Relaxed structures from a DFT study of SiHCl2 adsorbed on Si-terminated PtSi(011) (axes b < a < c) precovered with 5.1 F per nm²

They can include metastable forms and reference structures, such as a clean host or a free molecule. Learned potentials proposed many of the starting structures, and made any amorphous part.

A slab (F8Pt48Si48), relaxed in rev-vdW-DF2 with the first 48 atoms held:
104
Lattice="13.2958 0 0 -5.9615 11.8844 0 0 0 25" pbc="T T F"
Si 6.135 1.099 6
Si 12.101 1.52 6
Si 1.321 4.07 6
Si 7.286 4.491 6
Si -3.494 7.041 6
Si 2.472 7.462 6
Si 4.988 10.012 6
Si -2.342 10.433 6
Pt 3.877 0.831 6.859
Pt 8.06 2.352 6.859
Pt -0.938 3.802 6.859
Pt 3.245 5.323 6.859
Pt 7.544 6.773 6.859
Pt -1.569 8.294 6.859
Pt 2.729 9.744 6.859
Pt 6.912 11.265 6.859
Pt 10.164 0.376 7.21
Pt 1.167 1.826 7.21
Pt 5.35 3.347 7.21
Pt 9.648 4.797 7.21
Pt 0.535 6.318 7.21
Pt 4.834 7.768 7.21
Pt -4.279 9.289 7.21
Pt 0.019 10.739 7.21
Si 7.906 0.108 8.069
Si 10.422 2.658 8.069
Si 3.091 3.079 8.069
Si 5.607 5.629 8.069
Si -1.723 6.051 8.069
Si 0.793 8.601 8.069
Si 6.758 9.022 8.069
Si -4.021 11.572 8.069
Si 4.608 0.151 9.099
Si 7.124 2.701 9.099
Si -0.206 3.122 9.099
Si 2.31 5.672 9.099
Si 8.275 6.093 9.099
Si -2.505 8.643 9.099
Si 3.461 9.065 9.099
Si 5.977 11.615 9.099
Pt 0.567 0.984 9.958
Pt 4.866 2.433 9.958
Pt 9.049 3.955 9.958
Pt 0.051 5.405 9.958
Pt 4.234 6.926 9.958
Pt 8.533 8.376 9.958
Pt -0.58 9.897 9.958
Pt 3.719 11.347 9.958
Pt 6.935 0.455 10.236
Pt 11.173 1.958 10.275
Pt 2.129 3.436 10.259
Pt 6.369 4.93 10.264
Pt -2.696 6.416 10.287
Pt 1.55 7.902 10.259
Pt 5.79 9.38 10.263
Pt -3.266 10.865 10.27
Si 2.844 1.291 11.11
Si 8.936 1.652 11.097
Si -1.998 4.275 11.083
Si 4.132 4.598 11.088
Si 6.527 7.235 11.073
Si -0.694 7.589 11.078
Si 1.707 10.208 11.08
Si 7.786 10.555 11.073
Si -0.483 1.199 12.279
Si 5.463 1.624 12.267
Si 8.067 4.133 12.344
Si 0.729 4.621 12.265
Si 3.219 7.17 12.287
Si 9.21 7.52 12.305
Si -1.631 10.103 12.284
Si 4.382 10.59 12.319
Pt 1.532 2.385 13.031
Pt 0.348 11.255 13.039
Pt 10.437 1.06 13.114
Pt 7.692 1.855 13.06
Pt -1.183 3.406 13.102
Pt 5.672 3.953 13.078
Pt 0.89 6.929 13.053
Pt 5.211 8.335 13.059
Pt -3.953 9.851 13.068
Pt 3.563 0.402 13.216
Pt 3.007 4.87 13.165
Pt 10.037 5.287 13.161
Pt 7.253 6.343 13.152
Pt -1.799 7.815 13.17
Pt 2.438 9.362 13.177
Pt 6.679 10.808 13.157
Si 1.294 0.142 14.095
Si 3.797 2.703 14.109
Si -0.995 5.691 14.095
Si 4.981 6.099 14.088
Si 7.456 8.64 14.095
Si 0.155 9.053 14.098
Si 2.598 11.694 14.067
Si 10.054 3.112 14.549
F 8.65 3.193 15.363
F 1.039 0.296 15.67
F -0.666 5.524 15.652
F 4.726 6.217 15.667
F 7.671 8.477 15.675
F -0.095 9.186 15.676
F 2.759 11.555 15.658
F 11.027 3.104 15.841

A slab (Cl2F8HPt48Si49), relaxed in rev-vdW-DF2 with the first 48 atoms held:
108
Lattice="13.2958 0 0 -5.9615 11.8844 0 0 0 25" pbc="T T F"
Si 6.135 1.099 6
Si 12.101 1.52 6
Si 1.321 4.07 6
Si 7.286 4.491 6
Si -3.494 7.041 6
Si 2.472 7.462 6
Si 4.988 10.012 6
Si -2.342 10.433 6
Pt 3.877 0.831 6.859
Pt 8.06 2.352 6.859
Pt -0.938 3.802 6.859
Pt 3.245 5.323 6.859
Pt 7.544 6.773 6.859
Pt -1.569 8.294 6.859
Pt 2.729 9.744 6.859
Pt 6.912 11.265 6.859
Pt 10.164 0.376 7.21
Pt 1.167 1.826 7.21
Pt 5.35 3.347 7.21
Pt 9.648 4.797 7.21
Pt 0.535 6.318 7.21
Pt 4.834 7.768 7.21
Pt -4.279 9.289 7.21
Pt 0.019 10.739 7.21
Si 7.906 0.108 8.069
Si 10.422 2.658 8.069
Si 3.091 3.079 8.069
Si 5.607 5.629 8.069
Si -1.723 6.051 8.069
Si 0.793 8.601 8.069
Si 6.758 9.022 8.069
Si -4.021 11.572 8.069
Si 4.608 0.151 9.099
Si 7.124 2.701 9.099
Si -0.206 3.122 9.099
Si 2.31 5.672 9.099
Si 8.275 6.093 9.099
Si -2.505 8.643 9.099
Si 3.461 9.065 9.099
Si 5.977 11.615 9.099
Pt 0.567 0.984 9.958
Pt 4.866 2.433 9.958
Pt 9.049 3.955 9.958
Pt 0.051 5.405 9.958
Pt 4.234 6.926 9.958
Pt 8.533 8.376 9.958
Pt -0.58 9.897 9.958
Pt 3.719 11.347 9.958
Pt 6.935 0.465 10.259
Pt 11.187 1.963 10.282
Pt 2.114 3.443 10.264
Pt 6.357 4.93 10.266
Pt -2.674 6.389 10.258
Pt 1.551 7.897 10.268
Pt 5.788 9.382 10.269
Pt -3.273 10.869 10.256
Si 2.841 1.301 11.066
Si 8.932 1.651 11.06
Si 4.111 4.618 11.072
Si 6.515 7.242 11.075
Si -0.694 7.579 11.062
Si 1.705 10.208 11.072
Si 7.772 10.57 11.078
Si -1.923 4.248 11.197
Si -0.497 1.243 12.322
Si 5.514 1.631 12.277
Si 8.014 4.199 12.266
Si 0.658 4.576 12.333
Si 3.199 7.147 12.291
Si 9.16 7.554 12.272
Si -1.602 10.119 12.274
Si 4.366 10.533 12.291
Pt 10.468 0.97 13.046
Pt 1.52 2.371 13.045
Pt 10.014 5.372 13.026
Pt -3.953 9.865 13.023
Pt 3.571 0.412 13.138
Pt 7.807 1.898 13.138
Pt 5.673 3.942 13.052
Pt 0.847 6.899 13.052
Pt -1.827 7.841 13.13
Pt 5.184 8.334 13.075
Pt 0.381 11.303 13.052
Pt 2.994 4.859 13.156
Pt 7.208 6.368 13.169
Pt 2.409 9.332 13.165
Pt 6.669 10.816 13.174
Pt -1.233 3.412 13.568
Si 1.328 0.104 14.08
Si 3.793 2.713 14.08
Si 9.701 3.171 14.085
Si 4.945 6.088 14.103
Si 7.44 8.663 14.098
Si 0.136 9.059 14.082
Si 2.612 11.635 14.09
Si -1.047 5.767 14.191
F 4.07 2.53 15.648
F 9.273 3.303 15.629
F 1.291 0.125 15.678
F 4.682 6.205 15.68
F 7.703 8.503 15.671
F -0.132 9.195 15.655
F 2.829 11.471 15.668
F -0.882 5.975 15.778
Si -0.934 2.934 15.94
Cl 11.796 0.998 16.433
Cl 1.013 3.239 16.573
H -1.767 3.792 16.812

A slab (Cl2F8HPt48Si49), relaxed in rev-vdW-DF2 with the first 48 atoms held:
108
Lattice="13.2958 0 0 -5.9615 11.8844 0 0 0 25" pbc="T T F"
Si 6.135 1.099 6
Si 12.101 1.52 6
Si 1.321 4.07 6
Si 7.286 4.491 6
Si -3.494 7.041 6
Si 2.472 7.462 6
Si 4.988 10.012 6
Si -2.342 10.433 6
Pt 3.877 0.831 6.859
Pt 8.06 2.352 6.859
Pt -0.938 3.802 6.859
Pt 3.245 5.323 6.859
Pt 7.544 6.773 6.859
Pt -1.569 8.294 6.859
Pt 2.729 9.744 6.859
Pt 6.912 11.265 6.859
Pt 10.164 0.376 7.21
Pt 1.167 1.826 7.21
Pt 5.35 3.347 7.21
Pt 9.648 4.797 7.21
Pt 0.535 6.318 7.21
Pt 4.834 7.768 7.21
Pt -4.279 9.289 7.21
Pt 0.019 10.739 7.21
Si 7.906 0.108 8.069
Si 10.422 2.658 8.069
Si 3.091 3.079 8.069
Si 5.607 5.629 8.069
Si -1.723 6.051 8.069
Si 0.793 8.601 8.069
Si 6.758 9.022 8.069
Si -4.021 11.572 8.069
Si 4.608 0.151 9.099
Si 7.124 2.701 9.099
Si -0.206 3.122 9.099
Si 2.31 5.672 9.099
Si 8.275 6.093 9.099
Si -2.505 8.643 9.099
Si 3.461 9.065 9.099
Si 5.977 11.615 9.099
Pt 0.567 0.984 9.958
Pt 4.866 2.433 9.958
Pt 9.049 3.955 9.958
Pt 0.051 5.405 9.958
Pt 4.234 6.926 9.958
Pt 8.533 8.376 9.958
Pt -0.58 9.897 9.958
Pt 3.719 11.347 9.958
Pt 6.944 0.485 10.286
Pt 11.148 1.96 10.262
Pt 2.128 3.432 10.256
Pt 6.372 4.918 10.264
Pt -2.692 6.414 10.26
Pt 1.547 7.892 10.256
Pt 5.797 9.379 10.268
Pt -3.265 10.866 10.268
Si 2.87 1.286 11.08
Si -1.968 4.263 11.059
Si 4.13 4.61 11.061
Si 6.524 7.231 11.072
Si -0.696 7.587 11.066
Si 1.712 10.211 11.059
Si 7.792 10.557 11.076
Si 8.902 1.671 11.215
Si -0.455 1.177 12.274
Si 5.583 1.594 12.318
Si 8.04 4.116 12.336
Si 0.704 4.587 12.273
Si 3.231 7.144 12.277
Si 9.193 7.555 12.287
Si -1.598 10.115 12.291
Si 4.402 10.534 12.269
Pt 10.509 0.962 13.041
Pt 1.531 2.377 13.025
Pt 5.69 3.903 13.041
Pt 10.028 5.344 13.028
Pt 0.877 6.891 13.043
Pt 0.421 11.27 13.042
Pt -1.234 3.37 13.133
Pt 3.008 4.863 13.13
Pt 5.223 8.319 13.06
Pt 2.441 9.31 13.13
Pt -3.93 9.86 13.075
Pt 3.583 0.418 13.177
Pt 7.247 6.337 13.154
Pt -1.795 7.824 13.158
Pt 6.7 10.783 13.17
Pt 7.846 1.908 13.615
Si 1.309 0.137 14.099
Si 3.738 2.73 14.074
Si -1.022 5.67 14.075
Si 4.976 6.081 14.079
Si 7.467 8.634 14.104
Si 0.177 9.03 14.082
Si 2.726 11.575 14.101
Si 9.856 3.155 14.203
F -0.784 5.503 15.649
F 3.047 11.183 15.622
F 1.054 0.299 15.672
F 3.787 2.75 15.675
F 4.723 6.195 15.658
F 7.694 8.45 15.68
F -0.064 9.13 15.662
F 9.975 3.53 15.758
Si 7.039 1.975 15.925
H 6.368 3.266 16.232
Cl 5.644 0.454 16.255
Cl 8.404 1.692 17.44

A slab (F8Pt48Si48), relaxed in rev-vdW-DF2 with the first 48 atoms held:
104
Lattice="13.2958 0 0 -5.9615 11.8844 0 0 0 25" pbc="T T F"
Si 6.135 1.099 6
Si 12.101 1.52 6
Si 1.321 4.07 6
Si 7.286 4.491 6
Si -3.494 7.041 6
Si 2.472 7.462 6
Si 4.988 10.012 6
Si -2.342 10.433 6
Pt 3.877 0.831 6.859
Pt 8.06 2.352 6.859
Pt -0.938 3.802 6.859
Pt 3.245 5.323 6.859
Pt 7.544 6.773 6.859
Pt -1.569 8.294 6.859
Pt 2.729 9.744 6.859
Pt 6.912 11.265 6.859
Pt 10.164 0.376 7.21
Pt 1.167 1.826 7.21
Pt 5.35 3.347 7.21
Pt 9.648 4.797 7.21
Pt 0.535 6.318 7.21
Pt 4.834 7.768 7.21
Pt -4.279 9.289 7.21
Pt 0.019 10.739 7.21
Si 7.906 0.108 8.069
Si 10.422 2.658 8.069
Si 3.091 3.079 8.069
Si 5.607 5.629 8.069
Si -1.723 6.051 8.069
Si 0.793 8.601 8.069
Si 6.758 9.022 8.069
Si -4.021 11.572 8.069
Si 4.608 0.151 9.099
Si 7.124 2.701 9.099
Si -0.206 3.122 9.099
Si 2.31 5.672 9.099
Si 8.275 6.093 9.099
Si -2.505 8.643 9.099
Si 3.461 9.065 9.099
Si 5.977 11.615 9.099
Pt 0.567 0.984 9.958
Pt 4.866 2.433 9.958
Pt 9.049 3.955 9.958
Pt 0.051 5.405 9.958
Pt 4.234 6.926 9.958
Pt 8.533 8.376 9.958
Pt -0.58 9.897 9.958
Pt 3.719 11.347 9.958
Pt 6.938 0.468 10.27
Pt 11.176 1.955 10.27
Pt 2.124 3.439 10.271
Pt 6.362 4.926 10.27
Pt -2.691 6.41 10.27
Pt 1.548 7.897 10.27
Pt 5.791 9.381 10.271
Pt -3.267 10.868 10.27
Si 2.851 1.295 11.078
Si 8.934 1.644 11.078
Si -1.963 4.266 11.079
Si 4.12 4.615 11.078
Si 6.519 7.237 11.078
Si -0.695 7.586 11.078
Si 1.704 10.209 11.078
Si 7.787 10.557 11.078
Si -0.456 1.204 12.29
Si 5.521 1.619 12.29
Si 8.026 4.175 12.29
Si 0.707 4.589 12.29
Si 3.212 7.146 12.29
Si 9.188 7.561 12.29
Si -1.602 10.118 12.29
Si 4.374 10.532 12.29
Pt 10.495 0.955 13.072
Pt 1.536 2.381 13.072
Pt 5.681 3.926 13.071
Pt 10.018 5.353 13.071
Pt 0.866 6.897 13.071
Pt 5.203 8.323 13.071
Pt -3.948 9.869 13.071
Pt 0.389 11.295 13.071
Pt 3.567 0.415 13.167
Pt 7.827 1.889 13.168
Pt -1.247 3.386 13.168
Pt 3.012 4.861 13.168
Pt 7.235 6.357 13.168
Pt -1.802 7.832 13.168
Pt 2.421 9.328 13.167
Pt 6.68 10.803 13.168
Si 1.301 0.142 14.106
Si 3.785 2.712 14.105
Si 9.782 3.114 14.105
Si -1.029 5.683 14.105
Si 4.968 6.085 14.105
Si 7.452 8.654 14.105
Si 0.154 9.056 14.105
Si 2.638 11.625 14.105
F 1.045 0.276 15.682
F 4.019 2.542 15.682
F 9.524 3.248 15.681
F -0.796 5.516 15.682
F 4.712 6.218 15.682
F 7.687 8.485 15.682
F -0.103 9.19 15.681
F 2.871 11.456 15.682
